Relaxed structures: P-3m1 MgCl2(0001) on C2/m MnPS3(001)

3 cells of MgCl2(0001) on 1 of MnPS3(001), with [1-100] along [1-10]; the film is strained by −3.7% and −3.7% in the plane and +3.8% along its normal. The learned potential PET-MAD placed the film on the substrate, for up to three pairs of terminations. DFT then relaxed up to 6 Å on each side of the interface, with the rest of the substrate held and the rest of the film rigid, and the same atoms of each slab alone.

The interface (24 Cl, 12 Mg, 6 Mn, 6 P and 18 S atoms), relaxed in r2SCAN+rVV10:
66
Lattice="3.0137 -5.2192 0 6.0274 0 0 0 0 53.76" pbc="T T F"
S 3.032 -3.523 6.765
S 6.046 -1.696 6.765
S 3.108 0 6.773
P 5.069 0 7.285
Mn 5.066 -3.475 8.382
Mn 2.052 -1.744 8.382
P 5.063 0 9.479
S 7.1 -3.523 9.999
S 4.086 -1.696 9.999
S 0.997 0 9.991
S 5.019 -3.523 13.262
S 2.006 -1.696 13.262
S 5.095 0 13.27
P 1.029 0 13.782
Mn 7.054 -3.475 14.879
Mn 4.04 -1.744 14.879
P 1.023 0 15.976
S 3.06 -3.523 16.496
S 6.074 -1.696 16.496
S 2.985 0 16.488
S 7.008 -3.519 19.754
S 3.995 -1.7 19.754
S 1.05 0 19.763
P 3.016 0 20.274
Mn 3.013 -3.475 21.374
Mn 6.026 -1.743 21.374
P 3.014 0 22.472
S 5.046 -3.519 22.991
S 2.033 -1.699 22.992
S 4.977 0.001 22.989
Cl 4.029 -5.204 26.184
Cl 7.045 -3.465 26.182
Cl 4.032 -1.727 26.183
Mg 8.049 -5.204 27.602
Mg 5.036 -3.464 27.601
Mg 2.022 -1.725 27.601
Cl 6.039 -5.205 29.02
Cl 3.027 -3.464 29.02
Cl 6.041 -1.724 29.02
Cl 8.056 -5.191 32.155
Cl 5.043 -3.451 32.155
Cl 2.029 -1.711 32.155
Mg 6.047 -5.191 33.573
Mg 3.033 -3.451 33.573
Mg 6.047 -1.711 33.573
Cl 4.038 -5.191 34.991
Cl 7.052 -3.451 34.991
Cl 4.038 -1.711 34.991
Cl 8.056 -5.191 38.222
Cl 5.043 -3.451 38.222
Cl 2.029 -1.711 38.222
Mg 6.047 -5.191 39.641
Mg 3.033 -3.451 39.641
Mg 6.047 -1.711 39.641
Cl 4.038 -5.191 41.059
Cl 7.052 -3.451 41.059
Cl 4.038 -1.711 41.059
Cl 8.05 -5.188 44.158
Cl 5.036 -3.448 44.158
Cl 2.023 -1.708 44.158
Mg 6.039 -5.186 45.572
Mg 3.026 -3.446 45.572
Mg 6.039 -1.707 45.572
Cl 4.029 -5.188 46.997
Cl 7.042 -3.448 46.997
Cl 4.029 -1.708 46.997

The strained slab of P-3m1 MgCl2(0001) alone (24 Cl and 12 Mg atoms), relaxed in r2SCAN+rVV10:
36
Lattice="3.0137 -5.2192 0 6.0274 0 0 0 0 34.56" pbc="T T F"
Cl 4.035 -5.192 6.866
Cl 7.048 -3.452 6.865
Cl 4.035 -1.713 6.865
Mg 8.052 -5.19 8.29
Mg 5.039 -3.45 8.291
Mg 2.025 -1.71 8.289
Cl 6.044 -5.191 9.706
Cl 3.03 -3.45 9.706
Cl 6.045 -1.711 9.706
Cl 8.057 -5.189 12.853
Cl 5.043 -3.449 12.853
Cl 2.03 -1.71 12.853
Mg 6.048 -5.189 14.272
Mg 3.034 -3.449 14.272
Mg 6.048 -1.71 14.272
Cl 4.039 -5.189 15.69
Cl 7.053 -3.449 15.69
Cl 4.039 -1.71 15.69
Cl 8.057 -5.189 18.921
Cl 5.043 -3.449 18.921
Cl 2.03 -1.71 18.921
Mg 6.048 -5.189 20.339
Mg 3.034 -3.449 20.339
Mg 6.048 -1.71 20.339
Cl 4.039 -5.189 21.757
Cl 7.053 -3.449 21.757
Cl 4.039 -1.71 21.757
Cl 8.051 -5.186 24.856
Cl 5.037 -3.446 24.856
Cl 2.024 -1.706 24.856
Mg 6.04 -5.184 26.271
Mg 3.026 -3.445 26.271
Mg 6.04 -1.705 26.271
Cl 4.029 -5.186 27.695
Cl 7.043 -3.446 27.695
Cl 4.029 -1.706 27.695
